Relaxed surfaces of Pt5Se4 (P21/c)

Miller indices refer to the conventional cell with roughly a = 6.6 Å, b = 4.6 Å, c = 11.1 Å, beta = 101.6°. A slab's termination, or an adsorbate's site, needn't be the most stable one. Unless it was free, the lattice is the bulk crystal's, which may come from another functional.

A (001) slab (10 Pt and 8 Se atoms), relaxed in r2SCAN:
18
Lattice="4.6478 0 0 0 6.6219 0 0 0 23.5111" pbc="T T F"
Se 4.49 3.562 7.341
Pt 3.085 5.511 7.312
Se 1.691 0.862 7.474
Pt 3.104 2.18 9.003
Pt 1.504 4.399 9.02
Pt 0.031 0.003 9.065
Se 0.17 3.07 10.573
Se 2.939 5.71 10.576
Pt 1.575 1.101 10.912
Pt 3.899 4.394 12.599
Se 2.494 2.425 12.938
Se 0.615 6.408 12.935
Pt 2.355 5.492 14.446
Pt 3.828 1.096 14.491
Pt 0.781 3.315 14.508
Se 4.015 4.633 16.037
Se 2.167 1.933 16.17
Pt 0.761 6.606 16.199

A (001) slab with O added as an adsorbate (1 O, 20 Pt and 16 Se atoms), relaxed in r2SCAN with the first 24 atoms held:
37
Lattice="4.6478 6.6219 0 -4.6478 6.6219 0 0 0 23.5111" pbc="T T F"
Se -0.157 3.562 6.091
Pt -1.563 5.511 6.062
Pt 3.085 5.511 6.062
Se -0.157 10.184 6.091
Se -2.956 7.484 6.224
Se 1.691 7.484 6.224
Pt 1.504 4.399 7.77
Pt -4.617 6.625 7.815
Pt 0.031 6.625 7.815
Pt -1.543 8.802 7.753
Pt 3.104 8.802 7.753
Pt 1.504 11.021 7.77
Se 0.17 3.07 9.323
Se -1.709 5.71 9.326
Se 2.939 5.71 9.326
Se 0.17 9.692 9.323
Pt -3.072 7.723 9.662
Pt 1.575 7.723 9.662
Pt -0.748 4.394 11.349
Pt -0.748 11.016 11.349
Se -4.033 6.408 11.685
Se 0.615 6.408 11.685
Se -2.154 9.047 11.688
Se 2.494 9.047 11.688
Pt -0.682 1.081 13.211
Pt 0.817 3.334 13.235
Pt -2.289 5.47 13.204
Pt 2.344 5.538 13.213
Pt -0.845 7.709 13.216
Pt 0.738 9.943 13.306
Se -0.637 4.569 14.784
Se -0.664 11.307 14.804
Se -2.455 8.567 14.917
Pt -3.839 6.601 14.958
Pt 0.616 6.601 14.988
O 3.298 8.463 14.973
Se 1.595 8.741 15.296

A (001) slab with O added as an adsorbate (1 O, 20 Pt and 16 Se atoms), relaxed in r2SCAN with the first 24 atoms held:
37
Lattice="4.6478 6.6219 0 -4.6478 6.6219 0 0 0 23.5111" pbc="T T F"
Se -0.157 3.562 6.091
Pt -1.563 5.511 6.062
Pt 3.085 5.511 6.062
Se -0.157 10.184 6.091
Se -2.956 7.484 6.224
Se 1.691 7.484 6.224
Pt 1.504 4.399 7.77
Pt -4.617 6.625 7.815
Pt 0.031 6.625 7.815
Pt -1.543 8.802 7.753
Pt 3.104 8.802 7.753
Pt 1.504 11.021 7.77
Se 0.17 3.07 9.323
Se -1.709 5.71 9.326
Se 2.939 5.71 9.326
Se 0.17 9.692 9.323
Pt -3.072 7.723 9.662
Pt 1.575 7.723 9.662
Pt -0.748 4.394 11.349
Pt -0.748 11.016 11.349
Se -4.033 6.408 11.685
Se 0.615 6.408 11.685
Se -2.154 9.047 11.688
Se 2.494 9.047 11.688
Pt -2.297 5.486 13.198
Pt 2.352 5.487 13.196
Pt 3.819 7.71 13.239
Pt 0.771 3.326 13.273
Pt -0.807 7.719 13.261
Pt 0.778 9.934 13.255
Se -0.639 4.635 14.796
Se -0.679 11.189 14.807
Se -2.551 8.464 14.878
Se 2.163 8.553 14.912
Pt -3.946 6.529 14.951
Pt 0.767 6.6 14.969
O -2.053 8.984 16.364

A (001) slab (20 Pt and 16 Se atoms), relaxed in r2SCAN with the first 24 atoms held:
36
Lattice="4.6478 6.6219 0 -4.6478 6.6219 0 0 0 23.5111" pbc="T T F"
Se -0.157 3.562 6.091
Pt -1.563 5.511 6.062
Pt 3.085 5.511 6.062
Se -0.157 10.184 6.091
Se -2.956 7.484 6.224
Se 1.691 7.484 6.224
Pt 1.504 4.399 7.77
Pt -4.617 6.625 7.815
Pt 0.031 6.625 7.815
Pt -1.543 8.802 7.753
Pt 3.104 8.802 7.753
Pt 1.504 11.021 7.77
Se 0.17 3.07 9.323
Se -1.709 5.71 9.326
Se 2.939 5.71 9.326
Se 0.17 9.692 9.323
Pt -3.072 7.723 9.662
Pt 1.575 7.723 9.662
Pt -0.748 4.394 11.349
Pt -0.748 11.016 11.349
Se -4.033 6.408 11.685
Se 0.615 6.408 11.685
Se -2.154 9.047 11.688
Se 2.494 9.047 11.688
Pt -2.297 5.489 13.197
Pt 2.351 5.489 13.197
Pt -0.822 7.714 13.242
Pt 3.826 7.713 13.242
Pt 0.78 3.31 13.255
Pt 0.78 9.932 13.255
Se -0.635 4.625 14.785
Se -0.634 11.248 14.784
Se -2.488 8.549 14.916
Se 2.159 8.547 14.916
Pt -3.892 6.598 14.955
Pt 0.756 6.597 14.955

A (001) slab with CO added as an adsorbate (1 C, 1 O, 20 Pt and 16 Se atoms), relaxed in r2SCAN with the first 24 atoms held:
38
Lattice="4.6478 6.6219 0 -4.6478 6.6219 0 0 0 23.5111" pbc="T T F"
Se -0.157 3.562 6.091
Pt -1.563 5.511 6.062
Pt 3.085 5.511 6.062
Se -0.157 10.184 6.091
Se -2.956 7.484 6.224
Se 1.691 7.484 6.224
Pt 1.504 4.399 7.77
Pt -4.617 6.625 7.815
Pt 0.031 6.625 7.815
Pt -1.543 8.802 7.753
Pt 3.104 8.802 7.753
Pt 1.504 11.021 7.77
Se 0.17 3.07 9.323
Se -1.709 5.71 9.326
Se 2.939 5.71 9.326
Se 0.17 9.692 9.323
Pt -3.072 7.723 9.662
Pt 1.575 7.723 9.662
Pt -0.748 4.394 11.349
Pt -0.748 11.016 11.349
Se -4.033 6.408 11.685
Se 0.615 6.408 11.685
Se -2.154 9.047 11.688
Se 2.494 9.047 11.688
Pt 0.784 3.292 13.248
Pt -2.286 5.464 13.181
Pt 2.355 5.482 13.195
Pt -0.838 7.699 13.245
Pt 3.873 7.653 13.291
Pt 0.789 9.93 13.252
Se -0.627 4.608 14.769
Se -0.697 11.191 14.786
Pt 0.751 6.586 14.948
Se 2.173 8.523 14.92
Se -2.507 8.587 14.904
Pt -3.912 6.569 15.099
C -3.087 5.915 16.676
O -2.706 5.594 17.702

A (001) slab with N added as an adsorbate (1 N, 20 Pt and 16 Se atoms), relaxed in RPBE with the first 24 atoms held:
37
Lattice="4.7245 6.7129 0 -4.7245 6.7129 0 0 0 23.6417" pbc="T T F"
Se -2.193 4.753 6.111
Se 2.532 4.753 6.111
Pt -0.775 6.726 6.071
Pt 3.95 6.726 6.071
Se 0.633 2.009 6.241
Se 0.633 8.722 6.241
Pt -0.795 3.351 7.779
Pt -3.886 5.6 7.798
Pt 0.839 5.6 7.798
Pt -2.397 7.86 7.842
Pt 2.327 7.86 7.842
Pt -0.795 10.063 7.779
Se -2.533 4.252 9.366
Se 2.192 4.252 9.366
Se -0.626 6.936 9.365
Se 4.099 6.936 9.365
Pt 0.762 2.259 9.716
Pt 0.762 8.972 9.716
Pt -1.601 5.598 11.426
Pt 3.124 5.598 11.426
Se -0.17 3.605 11.776
Se -2.988 7.634 11.776
Se 1.736 7.634 11.776
Se -0.17 10.318 11.776
Pt -0.029 6.693 13.295
Pt 4.677 6.754 13.308
Pt -1.475 8.948 13.312
Pt 1.643 4.475 13.409
Pt -3.194 4.55 13.354
Pt 3.101 8.984 13.367
Se 3.029 5.875 14.93
Se -1.817 5.955 14.916
N 1.173 3.371 15.121
Pt 1.547 7.825 15.103
Pt -3.187 8.018 15.079
Se 0.147 9.816 15.052
Se -0.523 2.802 15.487

A (001) slab with N added as an adsorbate (1 N, 20 Pt and 16 Se atoms), relaxed in RPBE with the first 24 atoms held:
37
Lattice="4.7245 6.7129 0 -4.7245 6.7129 0 0 0 23.6417" pbc="T T F"
Se -2.193 4.753 6.111
Se 2.532 4.753 6.111
Pt -0.775 6.726 6.071
Pt 3.95 6.726 6.071
Se 0.633 2.009 6.241
Se 0.633 8.722 6.241
Pt -0.795 3.351 7.779
Pt -3.886 5.6 7.798
Pt 0.839 5.6 7.798
Pt -2.397 7.86 7.842
Pt 2.327 7.86 7.842
Pt -0.795 10.063 7.779
Se -2.533 4.252 9.366
Se 2.192 4.252 9.366
Se -0.626 6.936 9.365
Se 4.099 6.936 9.365
Pt 0.762 2.259 9.716
Pt 0.762 8.972 9.716
Pt -1.601 5.598 11.426
Pt 3.124 5.598 11.426
Se -0.17 3.605 11.776
Se -2.988 7.634 11.776
Se 1.736 7.634 11.776
Se -0.17 10.318 11.776
Pt -3.162 4.493 13.346
Pt -0.014 6.703 13.281
Pt 4.696 6.699 13.31
Pt -1.543 2.242 13.371
Pt 1.598 4.518 13.38
Pt -1.491 8.956 13.364
Se -1.702 5.816 14.884
Se 3.016 5.838 14.916
Se 0.115 3.182 15.039
Pt -3.114 7.792 15.078
Pt 1.59 7.821 15.078
Se 0.185 9.803 15.061
N 0.732 2.168 16.42

A (001) slab with H added as an adsorbate (1 H, 20 Pt and 16 Se atoms), relaxed in r2SCAN with the first 24 atoms held:
37
Lattice="4.6478 6.6219 0 -4.6478 6.6219 0 0 0 23.5111" pbc="T T F"
Se -0.157 3.562 6.091
Pt -1.563 5.511 6.062
Pt 3.085 5.511 6.062
Se -0.157 10.184 6.091
Se -2.956 7.484 6.224
Se 1.691 7.484 6.224
Pt 1.504 4.399 7.77
Pt -4.617 6.625 7.815
Pt 0.031 6.625 7.815
Pt -1.543 8.802 7.753
Pt 3.104 8.802 7.753
Pt 1.504 11.021 7.77
Se 0.17 3.07 9.323
Se -1.709 5.71 9.326
Se 2.939 5.71 9.326
Se 0.17 9.692 9.323
Pt -3.072 7.723 9.662
Pt 1.575 7.723 9.662
Pt -0.748 4.394 11.349
Pt -0.748 11.016 11.349
Se -4.033 6.408 11.685
Se 0.615 6.408 11.685
Se -2.154 9.047 11.688
Se 2.494 9.047 11.688
Pt -2.301 5.493 13.189
Pt 2.382 5.451 13.224
Pt 3.814 7.699 13.243
Pt 0.788 9.914 13.248
Pt 0.773 3.31 13.251
Pt -0.884 7.739 13.264
Se -0.661 4.605 14.78
Se -0.613 11.212 14.802
Pt -3.902 6.585 14.944
Pt 0.746 6.606 14.912
Se -2.53 8.556 14.943
Se 2.173 8.558 14.935
H 0.495 6.67 16.433

A (001) slab with H added as an adsorbate (1 H, 20 Pt and 16 Se atoms), relaxed in r2SCAN with the first 24 atoms held:
37
Lattice="4.6478 6.6219 0 -4.6478 6.6219 0 0 0 23.5111" pbc="T T F"
Se -0.157 3.562 6.091
Pt -1.563 5.511 6.062
Pt 3.085 5.511 6.062
Se -0.157 10.184 6.091
Se -2.956 7.484 6.224
Se 1.691 7.484 6.224
Pt 1.504 4.399 7.77
Pt -4.617 6.625 7.815
Pt 0.031 6.625 7.815
Pt -1.543 8.802 7.753
Pt 3.104 8.802 7.753
Pt 1.504 11.021 7.77
Se 0.17 3.07 9.323
Se -1.709 5.71 9.326
Se 2.939 5.71 9.326
Se 0.17 9.692 9.323
Pt -3.072 7.723 9.662
Pt 1.575 7.723 9.662
Pt -0.748 4.394 11.349
Pt -0.748 11.016 11.349
Se -4.033 6.408 11.685
Se 0.615 6.408 11.685
Se -2.154 9.047 11.688
Se 2.494 9.047 11.688
Pt 0.796 3.295 13.244
Pt -2.276 5.481 13.22
Pt 2.352 5.491 13.187
Pt 3.817 7.7 13.21
Pt -0.826 7.714 13.256
Pt 0.783 9.937 13.261
Se -0.562 4.591 14.809
Se -0.676 11.242 14.807
H -2.763 5.642 14.928
Pt 0.772 6.595 14.942
Se 2.193 8.527 14.951
Se -2.489 8.579 14.963
Pt -3.991 6.677 15.073

A (001) slab with O2H added as an adsorbate (1 H, 2 O, 20 Pt and 16 Se atoms), relaxed in r2SCAN with the first 24 atoms held:
39
Lattice="4.6478 6.6219 0 -4.6478 6.6219 0 0 0 23.5111" pbc="T T F"
Se -0.157 3.562 6.091
Pt -1.563 5.511 6.062
Pt 3.085 5.511 6.062
Se -0.157 10.184 6.091
Se -2.956 7.484 6.224
Se 1.691 7.484 6.224
Pt 1.504 4.399 7.77
Pt -4.617 6.625 7.815
Pt 0.031 6.625 7.815
Pt -1.543 8.802 7.753
Pt 3.104 8.802 7.753
Pt 1.504 11.021 7.77
Se 0.17 3.07 9.323
Se -1.709 5.71 9.326
Se 2.939 5.71 9.326
Se 0.17 9.692 9.323
Pt -3.072 7.723 9.662
Pt 1.575 7.723 9.662
Pt -0.748 4.394 11.349
Pt -0.748 11.016 11.349
Se -4.033 6.408 11.685
Se 0.615 6.408 11.685
Se -2.154 9.047 11.688
Se 2.494 9.047 11.688
Pt 2.346 5.485 13.189
Pt -0.831 7.71 13.239
Pt 3.791 7.724 13.243
Pt 0.771 9.94 13.247
Pt 0.787 3.297 13.25
Pt -2.294 5.486 13.261
Se -0.62 4.614 14.803
Se -0.674 11.196 14.766
Pt 0.752 6.593 14.943
Se -2.458 8.56 14.903
Se 2.138 8.553 14.928
Pt -3.938 6.608 14.962
O 0.052 0.236 16.809
H -0.762 1.916 16.936
O 0.09 1.565 17.261

A (001) slab with O2H added as an adsorbate (1 H, 2 O, 20 Pt and 16 Se atoms), relaxed in r2SCAN with the first 24 atoms held:
39
Lattice="4.6478 6.6219 0 -4.6478 6.6219 0 0 0 23.5111" pbc="T T F"
Se -0.157 3.562 6.091
Pt -1.563 5.511 6.062
Pt 3.085 5.511 6.062
Se -0.157 10.184 6.091
Se -2.956 7.484 6.224
Se 1.691 7.484 6.224
Pt 1.504 4.399 7.77
Pt -4.617 6.625 7.815
Pt 0.031 6.625 7.815
Pt -1.543 8.802 7.753
Pt 3.104 8.802 7.753
Pt 1.504 11.021 7.77
Se 0.17 3.07 9.323
Se -1.709 5.71 9.326
Se 2.939 5.71 9.326
Se 0.17 9.692 9.323
Pt -3.072 7.723 9.662
Pt 1.575 7.723 9.662
Pt -0.748 4.394 11.349
Pt -0.748 11.016 11.349
Se -4.033 6.408 11.685
Se 0.615 6.408 11.685
Se -2.154 9.047 11.688
Se 2.494 9.047 11.688
Pt 0.773 3.31 13.243
Pt -2.298 5.49 13.19
Pt 3.817 7.704 13.241
Pt 0.786 9.924 13.249
Pt 2.346 5.477 13.255
Pt -0.853 7.728 13.252
Se -0.655 4.584 14.756
Se -0.622 11.238 14.799
Pt -3.891 6.598 14.946
Se -2.509 8.56 14.923
Se 2.194 8.579 14.91
Pt 0.732 6.618 14.969
O 0.302 6.973 16.864
O -0.9 6.406 17.342
H -0.592 5.581 17.749

A (10-2) slab (30 Pt and 24 Se atoms), relaxed in r2SCAN:
54
Lattice="4.6478 0 0 0 15.5364 0 0 0 26.9917" pbc="T T F"
Se 3.091 5.698 7.161
Se 3.881 13.466 7.161
Pt 1.673 7.68 7.474
Pt 0.651 15.448 7.474
Se 2.404 1.615 7.642
Se 4.568 9.384 7.642
Pt 1.682 4.028 8.322
Pt 0.642 11.796 8.322
Pt 0.13 6.141 8.911
Pt 2.193 13.909 8.911
Pt 3.757 0.516 9.465
Pt 3.215 8.284 9.465
Se 0.21 2.839 9.842
Se 2.114 10.607 9.842
Pt 3.207 4.587 10.389
Pt 3.764 12.356 10.389
Se 1.812 6.614 10.621
Se 0.512 14.382 10.621
Se 2.939 1.046 11.785
Se 4.033 8.814 11.785
Pt 1.565 3.04 11.947
Pt 0.759 10.808 11.947
Se 4.506 4.765 12.438
Se 2.466 12.533 12.438
Pt 0.779 7.153 12.939
Pt 1.545 14.921 12.939
Pt 0 1.484 13.496
Pt 2.324 9.252 13.496
Pt 3.102 3.582 14.053
Pt 3.869 11.351 14.053
Se 2.182 5.97 14.554
Se 0.142 13.738 14.554
Pt 3.889 7.695 15.044
Pt 3.083 15.463 15.044
Se 1.709 1.921 15.206
Se 0.615 9.69 15.206
Se 4.136 4.122 16.371
Se 2.836 11.89 16.371
Pt 0.884 6.148 16.603
Pt 1.44 13.916 16.603
Se 4.438 0.129 17.15
Se 2.534 7.897 17.15
Pt 0.891 2.451 17.526
Pt 1.433 10.219 17.526
Pt 2.454 4.594 18.081
Pt 4.517 12.363 18.081
Pt 4.006 6.708 18.669
Pt 2.966 14.476 18.669
Se 2.244 1.352 19.35
Se 0.08 9.12 19.35
Pt 3.997 3.056 19.518
Pt 2.974 10.824 19.518
Se 0.767 5.038 19.83
Se 1.557 12.806 19.83

A (10-3) slab (30 Pt and 24 Se atoms), relaxed in r2SCAN:
54
Lattice="4.6478 0 0 0 20.7553 0 0 0 26.4979" pbc="T T F"
Se 3.146 4.041 7.258
Pt 1.682 5.835 8.031
Pt 1.737 2.206 8.067
Se 4.484 7.362 8.531
Se 3.784 11.3 8.926
Se 0.279 0.515 8.982
Pt 0.15 4.005 9.096
Pt 0.572 13.161 9.623
Pt 0.566 9.464 9.747
Pt 3.29 2.057 10.098
Pt 3.217 5.868 10.115
Se 2.329 14.793 10.101
Se 3.009 18.845 10.46
Pt 2.116 11.376 10.746
Se 1.865 3.95 10.858
Se 2.052 7.979 11.005
Pt 1.662 0.066 11.104
Pt 1.581 17.012 11.272
Pt 3.662 13.355 11.681
Pt 3.699 9.568 11.901
Se 4.645 1.649 12.064
Pt 0.04 18.953 12.244
Se 4.067 5.812 12.475
Se 0.416 11.493 12.504
Se 0.094 15.542 12.536
Pt 0.772 7.748 13.071
Pt 0.854 3.969 13.202
Pt 3.177 0.156 13.296
Pt 3.096 17.133 13.427
Se 2.417 9.339 13.962
Se 2.74 13.388 13.994
Se 1.743 19.069 14.023
Pt 2.364 5.928 14.254
Se 2.321 2.477 14.434
Pt 1.375 15.313 14.597
Pt 1.338 11.526 14.817
Pt 3.905 7.869 15.226
Pt 3.986 4.06 15.394
Se 4.376 16.902 15.493
Se 4.189 0.175 15.64
Pt 4.44 13.504 15.752
Se 0.685 6.036 16.038
Pt 0.966 2.068 16.4
Se 0.005 10.088 16.397
Pt 0.893 19.013 16.383
Pt 2.89 15.417 16.751
Pt 2.896 11.719 16.875
Pt 2.474 0.121 17.402
Se 2.603 3.61 17.516
Se 1.46 13.581 17.572
Se 2.16 17.519 17.967
Pt 4.061 1.919 18.431
Pt 4.006 19.046 18.467
Se 0.822 0.085 19.24
